Relaxed surfaces of La6Cu5Sb8 (P2221)

Miller indices refer to the conventional cell with roughly a = 9.9 Å, b = 9.8 Å, c = 9.8 Å. A slab's termination, or an adsorbate's site, needn't be the most stable one. Unless it was free, the lattice is the bulk crystal's, which may come from another functional.

A (100) slab (20 Cu, 24 La and 32 Sb atoms), relaxed in r2SCAN with the first 42 atoms held:
76
Lattice="9.8154 0 0 0 9.8426 0 0 0 35.1241" pbc="T T F"
La 0 0 12.259
Cu 4.908 4.921 12.369
Sb 9.049 3.161 12.793
Sb 0.767 6.682 12.793
Cu 7.356 1.205 13.534
Cu 2.46 8.638 13.534
La 2.345 3.775 13.629
La 7.47 6.068 13.629
Sb 5.666 3.209 14.319
Sb 4.15 6.633 14.319
La 4.908 0 14.755
Sb 1.734 0.757 15.248
Sb 8.081 9.085 15.248
Cu 3.711 2.461 16.049
La 8.701 2.461 16.049
La 1.114 7.382 16.049
Cu 6.104 7.382 16.049
Sb 1.734 4.164 16.851
Sb 8.081 5.679 16.851
La 4.908 4.921 17.344
Sb 5.666 1.712 17.78
Sb 4.15 8.13 17.78
La 2.345 1.147 18.47
La 7.47 8.696 18.47
Cu 7.356 3.716 18.565
Cu 2.46 6.126 18.565
Sb 9.049 1.76 19.306
Sb 0.767 8.082 19.306
Cu 4.908 0 19.73
La 0 4.921 19.84
Sb 3.204 4.154 20.315
Sb 6.611 5.689 20.315
Cu 1.233 2.461 21.029
La 6.124 2.461 21.029
La 3.692 7.382 21.029
Cu 8.582 7.382 21.029
Sb 3.204 0.767 21.743
Sb 6.611 9.075 21.743
La 0 0 22.219
Cu 4.908 4.921 22.329
Sb 9.049 3.161 22.753
Sb 0.767 6.682 22.753
Sb 5.002 2.261 8.143
Sb 4.813 7.581 8.143
La 2.231 0.821 8.635
La 7.584 9.021 8.635
Cu 7.126 3.611 8.755
Cu 2.69 6.231 8.755
Sb 9.109 1.943 9.065
Sb 0.707 7.9 9.065
Cu 4.908 0 9.706
Sb 3.189 4.046 10.148
La 0 4.921 10.056
Sb 6.627 5.796 10.148
Cu 1.243 2.437 11.013
Cu 8.573 7.406 11.013
La 6.154 2.467 11.158
La 3.661 7.375 11.158
Sb 3.192 0.722 11.76
Sb 6.623 9.12 11.76
Cu 7.421 1.217 23.52
Cu 2.395 8.625 23.52
La 2.321 3.802 23.55
La 7.495 6.04 23.55
Sb 5.67 3.133 24.335
Sb 4.145 6.71 24.335
La 4.908 0 24.47
Sb 1.794 0.557 25.413
Sb 8.021 9.286 25.413
Cu 3.448 2.468 25.8
Cu 6.367 7.375 25.8
La 8.948 2.579 25.938
La 0.867 7.264 25.938
Sb 1.829 4.196 26.899
La 4.908 4.921 26.862
Sb 7.986 5.647 26.899

A (100) slab (20 Cu, 24 La and 32 Sb atoms), relaxed in r2SCAN with the first 42 atoms held:
76
Lattice="9.8154 0 0 0 9.8426 0 0 0 35.5599" pbc="T T F"
Sb 3.204 0.767 12.713
Sb 6.611 9.075 12.713
La 0 0 13.188
Cu 4.908 4.921 13.298
Sb 9.049 3.161 13.722
Sb 0.767 6.682 13.722
Cu 7.356 1.205 14.463
Cu 2.46 8.638 14.463
La 2.345 3.775 14.558
La 7.47 6.068 14.558
Sb 5.666 3.209 15.248
Sb 4.15 6.633 15.248
La 4.908 0 15.684
Sb 1.734 0.757 16.177
Sb 8.081 9.085 16.177
Cu 3.711 2.461 16.979
La 8.701 2.461 16.979
La 1.114 7.382 16.979
Cu 6.104 7.382 16.979
Sb 1.734 4.164 17.78
Sb 8.081 5.679 17.78
La 4.908 4.921 18.273
Sb 5.666 1.712 18.709
Sb 4.15 8.13 18.709
La 2.345 1.147 19.399
La 7.47 8.696 19.399
Cu 7.356 3.716 19.494
Cu 2.46 6.126 19.494
Sb 9.049 1.76 20.235
Sb 0.767 8.082 20.235
Cu 4.908 0 20.659
La 0 4.921 20.769
Sb 3.204 4.154 21.245
Sb 6.611 5.689 21.245
Cu 1.233 2.461 21.959
La 6.124 2.461 21.959
La 3.692 7.382 21.959
Cu 8.582 7.382 21.959
Sb 3.204 0.767 22.673
Sb 6.611 9.075 22.673
La 0 0 23.148
Cu 4.908 4.921 23.258
Sb 1.917 4.177 8.365
La 4.951 4.946 8.518
Sb 4.281 8.157 8.716
Sb 5.69 1.764 8.757
Cu 2.374 6.499 9.277
La 2.403 1.081 9.443
La 7.438 8.925 9.515
Cu 7.34 3.552 9.763
Sb 9.125 1.785 10.244
Sb 0.652 8.136 10.22
Cu 4.9 0.012 10.708
La 0.023 4.955 10.96
Sb 3.138 4.074 11.133
Sb 6.659 5.729 11.199
La 3.623 7.393 11.936
Cu 1.235 2.406 12.013
La 6.137 2.429 12.029
Cu 8.56 7.429 11.993
Sb 9.084 3.17 23.658
Sb 0.778 6.691 23.71
Cu 7.39 1.201 24.386
La 2.364 3.799 24.431
La 7.498 6.03 24.515
Cu 2.444 8.672 24.462
Sb 5.772 3.196 25.246
Sb 4.061 6.602 25.429
La 4.961 9.766 25.399
Sb 7.97 9.212 26.308
Sb 1.789 0.832 26.417
Cu 3.802 2.328 26.572
La 8.696 2.507 26.774
Cu 6.387 7.169 26.816
La 0.868 7.549 26.813
Sb 8.343 5.543 27.637

A (010) slab (20 Cu, 24 La and 32 Sb atoms), relaxed in r2SCAN with the first 42 atoms held:
76
Lattice="9.8426 0 0 0 9.96 0 0 0 35.2708" pbc="T T F"
Sb 1.712 1.731 12.719
Sb 3.209 8.229 12.719
Cu 7.382 0 13.158
La 2.461 4.98 13.177
Sb 5.689 4.266 13.664
Sb 9.075 5.694 13.664
Cu 3.716 2.515 14.409
Cu 1.205 7.445 14.409
La 8.696 2.421 14.524
La 6.068 7.539 14.524
Sb 5.679 0.801 15.134
Sb 9.085 9.159 15.134
Cu 7.382 4.98 15.635
La 2.461 0 15.754
Sb 1.76 3.256 16.102
Sb 3.161 6.704 16.102
La 4.921 3.791 16.869
La 0 6.169 16.869
Sb 8.082 3.256 17.635
Sb 6.682 6.704 17.635
La 7.382 0 17.983
Cu 2.461 4.98 18.102
Sb 4.164 0.801 18.603
Sb 0.757 9.159 18.603
La 1.147 2.421 19.214
La 3.775 7.539 19.214
Cu 6.126 2.515 19.328
Cu 8.638 7.445 19.328
Sb 4.154 4.266 20.073
Sb 0.767 5.694 20.073
Cu 2.461 0 20.58
La 7.382 4.98 20.56
Sb 8.13 1.731 21.018
Sb 6.633 8.229 21.018
La 4.921 1.295 21.776
Cu 0 3.68 21.776
Cu 4.921 6.28 21.776
La 0 8.665 21.776
Sb 1.712 1.731 22.534
Sb 3.209 8.229 22.534
Cu 7.382 0 22.973
La 2.461 4.98 22.992
Sb 6.625 6.903 8.291
La 7.374 0.006 8.49
Sb 4.185 0.823 8.714
Cu 2.472 4.977 8.735
Sb 0.781 9.249 8.694
Cu 8.865 7.445 9.331
La 3.63 7.589 9.431
La 1.411 2.388 9.532
Cu 6.016 2.445 9.681
Sb 4.286 4.254 10.258
Sb 0.652 5.676 10.256
Cu 2.462 9.946 10.746
La 7.387 4.995 10.91
Sb 8.18 1.785 11.114
Sb 6.576 8.162 11.073
La 0.005 8.644 11.918
La 4.902 1.28 11.982
Cu 0.029 3.67 11.972
Cu 4.868 6.275 11.972
Sb 5.644 4.282 23.438
Sb 9.121 5.707 23.442
Cu 3.686 2.531 24.2
Cu 1.254 7.433 24.206
La 6.083 7.579 24.373
La 8.672 2.377 24.46
Sb 5.653 0.876 25.015
Sb 9.108 9.051 25.042
Cu 7.388 4.986 25.229
La 2.47 0.001 25.275
Sb 1.707 3.079 25.994
Sb 3.248 6.866 26.004
La 4.719 3.986 26.557
La 0.226 5.937 26.557
Sb 7.63 4.338 27.607

A (001) slab (20 Cu, 24 La and 32 Sb atoms), relaxed in r2SCAN with the first 42 atoms held:
76
Lattice="9.8154 0 0 0 9.96 0 0 0 34.9459" pbc="T T F"
Sb 6.611 5.694 12.362
Sb 8.081 9.159 12.352
La 7.47 2.421 12.741
Cu 2.46 7.445 12.8
Sb 4.15 1.731 13.307
Sb 0.767 3.256 13.355
La 1.114 0 14.055
Cu 6.104 0 14.055
La 3.692 4.98 14.055
Cu 8.582 4.98 14.055
Sb 0.767 6.704 14.756
Sb 4.15 8.229 14.804
Cu 2.46 2.515 15.311
La 7.47 7.539 15.369
Sb 6.611 4.266 15.749
Sb 8.081 0.801 15.759
La 4.908 1.295 16.516
La 0 3.791 16.516
Cu 4.908 6.28 16.516
Sb 1.734 0.801 17.273
Sb 3.204 4.266 17.283
Cu 7.356 2.515 17.721
La 2.345 7.539 17.663
Sb 5.666 8.229 18.228
Sb 9.049 6.704 18.276
Cu 3.711 0 18.977
La 8.701 0 18.977
Cu 1.233 4.98 18.977
La 6.124 4.98 18.977
Sb 5.666 1.731 19.725
Sb 9.049 3.256 19.677
Cu 7.356 7.445 20.232
La 2.345 2.421 20.291
Sb 3.204 5.694 20.67
Sb 1.734 9.159 20.68
Cu 4.908 3.68 21.437
La 0 6.169 21.437
La 4.908 8.665 21.437
Sb 6.611 5.694 22.205
Sb 8.081 9.159 22.195
La 7.47 2.421 22.584
Cu 2.46 7.445 22.642
Cu 7.27 2.454 8.252
Sb 9.101 6.749 8.313
La 2.494 7.441 8.296
Sb 5.688 8.234 8.317
La 6.33 5.08 9.126
Cu 1.048 5.023 9.231
Cu 3.856 9.842 9.313
La 8.495 9.86 9.291
Sb 9.227 3.119 9.611
Sb 5.434 1.812 9.769
Cu 7.367 7.421 10.386
La 2.309 2.397 10.69
Sb 3.234 5.562 10.705
Sb 1.692 9.212 10.76
Cu 4.963 3.7 11.567
La 0.003 6.161 11.613
La 4.929 8.649 11.644
Sb 4.174 1.743 23.153
Sb 0.749 3.238 23.182
La 3.709 5.008 23.84
Cu 6.097 0.024 23.906
Cu 8.593 4.967 23.897
La 1.137 9.939 23.963
Sb 0.725 6.68 24.655
Sb 4.136 8.312 24.805
La 7.407 7.522 24.937
Cu 2.478 2.542 25.046
Sb 8.116 0.651 25.631
Sb 6.66 4.43 25.748
Cu 4.792 6.146 26.199
La 5.129 1.633 26.27
La 9.653 3.507 26.284
Sb 2.875 4.381 27.008
Sb 2.152 1.571 27.431

A (011) slab (20 Cu, 24 La and 32 Sb atoms), relaxed in r2SCAN with the first 31 atoms held:
76
Lattice="9.96 0 0 0 13.9003 0 0 0 29.5403" pbc="T T F"
Cu 2.515 2.563 12.178
La 0 4.402 12.244
Cu 7.445 9.521 12.186
La 4.98 11.28 12.172
Sb 4.266 0.64 13.043
Sb 6.704 4.151 12.984
Sb 1.731 11.074 13.024
Sb 9.159 7.619 13.058
La 2.421 7.775 13.765
La 7.539 0.978 13.919
Cu 4.98 6.06 13.906
Cu 0 12.984 13.88
Sb 0.801 1.685 14.077
Sb 5.694 8.65 14.106
La 3.791 3.446 14.77
Cu 3.68 10.396 14.77
La 8.665 10.396 14.77
Sb 5.694 12.143 15.434
Sb 0.801 5.207 15.464
Cu 4.98 0.833 15.634
La 7.539 5.914 15.621
Cu 0 7.809 15.66
La 2.421 13.018 15.775
Sb 4.266 6.252 16.497
Sb 1.731 9.719 16.516
Sb 9.159 13.173 16.482
Sb 6.704 2.741 16.556
La 0 2.491 17.297
Cu 2.515 4.33 17.363
La 4.98 9.513 17.369
Cu 7.445 11.272 17.354
La 8.848 3.714 8.02
Cu 3.772 3.64 8.088
Sb 5.801 5.179 8.23
Sb 0.667 12.184 8.416
Cu 5.161 7.732 8.778
Cu 0.033 0.748 8.852
La 7.538 12.616 8.876
La 2.496 6.043 9.21
Sb 1.742 2.707 9.338
Sb 6.895 9.574 9.545
Sb 4.477 13.32 9.46
Sb 9.275 6.32 9.586
Cu 2.797 11.373 9.635
Sb 3.334 8.887 10.264
Cu 7.426 4.404 10.377
Sb 8.175 1.74 10.454
La 4.986 2.604 10.507
La 0.107 9.567 10.504
La 6.209 6.952 11.286
La 1.477 13.772 11.265
Cu 6.302 13.877 11.343
Sb 8.246 12.136 12.017
Sb 3.272 5.134 12.052
Sb 3.268 1.757 17.477
Sb 8.234 8.65 17.526
La 6.319 0.03 18.245
Cu 6.328 6.844 18.223
La 1.336 6.893 18.233
La 5.006 4.198 19.091
Cu 2.503 9.432 19.12
La 9.911 11.282 19.105
Sb 3.149 12.053 19.138
Sb 8.237 5.072 19.193
Cu 7.607 2.535 19.745
Sb 9.269 0.591 19.918
Sb 1.798 4.173 19.948
Sb 4.43 7.459 19.996
Sb 6.76 11.12 20.1
La 2.453 1.082 20.44
La 7.691 8.042 20.583
Cu 0.201 6.126 20.675
Cu 5.021 13.017 20.681
Sb 5.575 1.584 21.109
Sb 0.871 8.705 21.143
La 3.921 10.105 21.494

A (012) slab (30 Cu, 36 La and 48 Sb atoms), relaxed in r2SCAN with the first 54 atoms held:
114
Lattice="9.96 0 0 0 21.9601 0 0 0 29.9107" pbc="T T F"
Sb 4.266 3.36 12.005
Cu 0 10.989 12.219
La 4.98 21.952 12.211
Sb 1.731 13.072 12.426
La 7.539 3.958 12.73
Sb 0.801 4.679 12.655
Cu 7.445 14.81 12.73
La 3.791 6.569 12.756
La 7.539 9.179 12.782
La 6.169 17.549 12.756
Cu 7.445 20.287 12.781
Sb 0.801 8.458 12.856
Sb 1.731 0.065 13.085
Cu 0 2.148 13.292
La 4.98 13.146 13.301
Sb 4.266 9.777 13.506
Sb 8.229 12.401 13.765
Sb 3.256 16.074 13.986
Sb 9.159 18.76 14.21
Cu 4.98 4.363 14.402
La 0 15.45 14.456
Sb 6.704 6.465 14.673
La 2.421 19.131 14.832
Cu 2.515 8.227 14.935
Sb 5.694 20.069 14.878
Sb 5.694 1.842 15.033
La 1.295 10.956 14.955
Cu 6.28 10.956 14.955
Cu 2.515 13.684 14.975
Cu 3.68 21.936 14.955
La 8.665 21.936 14.955
La 2.421 2.78 15.079
Sb 6.704 15.446 15.238
La 0 6.462 15.455
Cu 4.98 17.548 15.508
Sb 9.159 3.152 15.701
Sb 3.256 5.837 15.925
Sb 8.229 9.511 16.146
Sb 4.266 12.135 16.405
La 4.98 8.766 16.61
Cu 0 19.763 16.619
Sb 1.731 21.846 16.826
Cu 7.445 1.624 17.13
La 7.539 12.733 17.129
Sb 0.801 13.453 17.055
La 6.169 4.363 17.155
Cu 7.445 7.102 17.18
La 3.791 15.343 17.155
La 7.539 17.953 17.181
Sb 0.801 17.233 17.255
Sb 1.731 8.84 17.484
Cu 0 10.923 17.691
La 4.98 21.92 17.7
Sb 4.266 18.551 17.905
Cu 0.198 2.1 8.021
Sb 1.626 4.337 8.131
Sb 0.721 21.567 8.344
La 7.566 0.153 8.643
La 6.182 8.513 8.562
La 4.766 4.173 8.828
Cu 7.462 11.126 8.828
Cu 7.365 5.685 8.898
Sb 4.464 0.958 8.99
Sb 8.162 3.377 9.034
Sb 3.325 7.286 9.452
Sb 9.384 9.901 9.68
Cu 2.772 21.171 9.84
La 0.095 6.555 10.095
Cu 5.106 17.58 10.151
Sb 5.469 11.284 10.252
Sb 6.904 19.454 10.265
Sb 5.666 15.024 10.432
La 1.439 2.027 10.558
Cu 6.273 2.171 10.583
Cu 2.527 4.876 10.592
La 8.514 13.25 10.603
La 2.445 10.227 10.696
Cu 3.789 13.21 10.71
La 2.464 16.002 10.986
Sb 6.715 6.664 11.053
Cu 4.984 8.748 11.118
La 0.102 19.759 11.185
Sb 9.225 16.32 11.298
Sb 3.291 19.066 11.28
Sb 8.238 0.761 11.778
Sb 8.259 21.182 18.129
Sb 3.168 2.932 18.568
Sb 9.189 5.669 18.617
La 9.884 2.289 18.765
La 2.399 6.036 18.922
Cu 5.056 13.24 18.994
Sb 6.708 15.221 18.996
Cu 3.939 8.84 19.203
La 2.506 11.698 19.214
Cu 2.462 0.495 19.35
La 1.401 19.747 19.325
Cu 6.349 19.715 19.313
La 8.328 8.894 19.402
Cu 2.458 16.975 19.374
Sb 5.626 6.867 19.452
Sb 5.657 10.771 19.526
Sb 6.751 2.38 19.801
Cu 4.998 4.364 19.787
La 9.866 15.189 19.764
Sb 9.287 11.867 20.056
Sb 3.26 14.681 20.41
La 5.153 17.295 20.81
Sb 4.471 20.709 20.892
Sb 8.304 18.38 20.979
La 7.709 21.625 21.203
La 3.949 1.766 21.424
Sb 0.901 0.488 21.529
Sb 1.166 17.467 21.696
Cu 0.28 19.93 21.942

A (111) slab (20 Cu, 24 La and 32 Sb atoms), relaxed in r2SCAN with the first 28 atoms held:
76
Lattice="13.9003 0 0 6.9309 12.1452 0 0 0 27.5507" pbc="T T F"
Cu 4.379 1.618 12.033
La 4.44 4.733 11.964
Cu 10.435 9.198 11.998
Cu 14.772 10.758 12.033
La 7.813 7.589 12.101
La 17.385 9.288 12.061
Sb 9.749 0.554 12.264
Sb 1.767 2.387 12.303
Sb 11.112 6.599 12.314
Sb 12.181 11.229 12.606
La 12.922 0.704 13.509
La 9.499 3.648 13.52
La 13.92 5.252 13.483
Cu 16.501 6.759 13.458
Cu 6.098 9.769 13.45
Sb 6.281 2.525 13.729
Sb 14.579 8.689 13.75
Sb 8.689 10.469 13.695
Sb 5.182 7.262 14.031
La 3.504 1.14 14.851
Cu 14.817 2.711 14.862
Cu 11.338 5.749 14.905
La 11.319 8.776 14.873
La 14.917 11.875 14.904
Sb 2.827 4.62 15.15
Sb 8.757 6.46 15.179
Sb 18.09 10.655 15.193
Sb 12.215 3.256 15.482
Sb 13.457 6.193 8.026
La 16.359 7.565 8.194
La 10.55 5.535 9.23
Sb 15.657 10.492 9.295
Sb 4.106 2.247 9.44
La 15.122 3.682 9.411
Cu 7.781 6.923 9.352
Sb 9.799 8.645 9.42
Cu 18.273 9.652 9.394
La 11.122 0.514 9.459
Sb 5.246 7.241 9.53
Sb 7.725 4.447 10.428
La 13.094 8.631 10.49
La 6.908 1.269 10.59
La 9.492 11.663 10.636
Cu 9.666 2.8 10.676
Cu 13.105 5.681 10.651
Cu 13.837 1.174 10.777
Sb 6.318 10.736 10.784
Sb 12.224 3.193 10.987
Sb 15.649 6.432 10.998
La 6.015 4.834 16.154
Cu 6.045 1.716 16.258
La 16.603 7.811 16.264
La 7.032 9.179 16.274
Cu 13.974 9.438 16.262
Sb 0.704 0.424 16.557
Sb 13.461 6.786 16.557
Cu 9.633 10.788 16.62
Sb 8.609 2.616 16.751
Sb 12.192 11.356 16.934
La 11.418 0.766 17.52
La 14.867 3.364 17.738
La 10.67 5.385 17.755
Cu 7.853 6.748 17.843
Cu 18.096 9.614 17.794
Cu 3.508 5.331 17.894
Sb 4.172 2.675 17.996
Sb 15.65 10.66 18.113
Sb 9.782 8.611 18.157
Sb 5.281 7.298 18.392
La 12.916 8.898 18.909
La 6.827 1.233 19
Sb 7.752 4.396 19.009
Sb 15.158 6.453 19.019
Cu 9.793 2.93 19.165
Sb 12.181 2.827 19.848
Cu 13.297 5.014 19.819
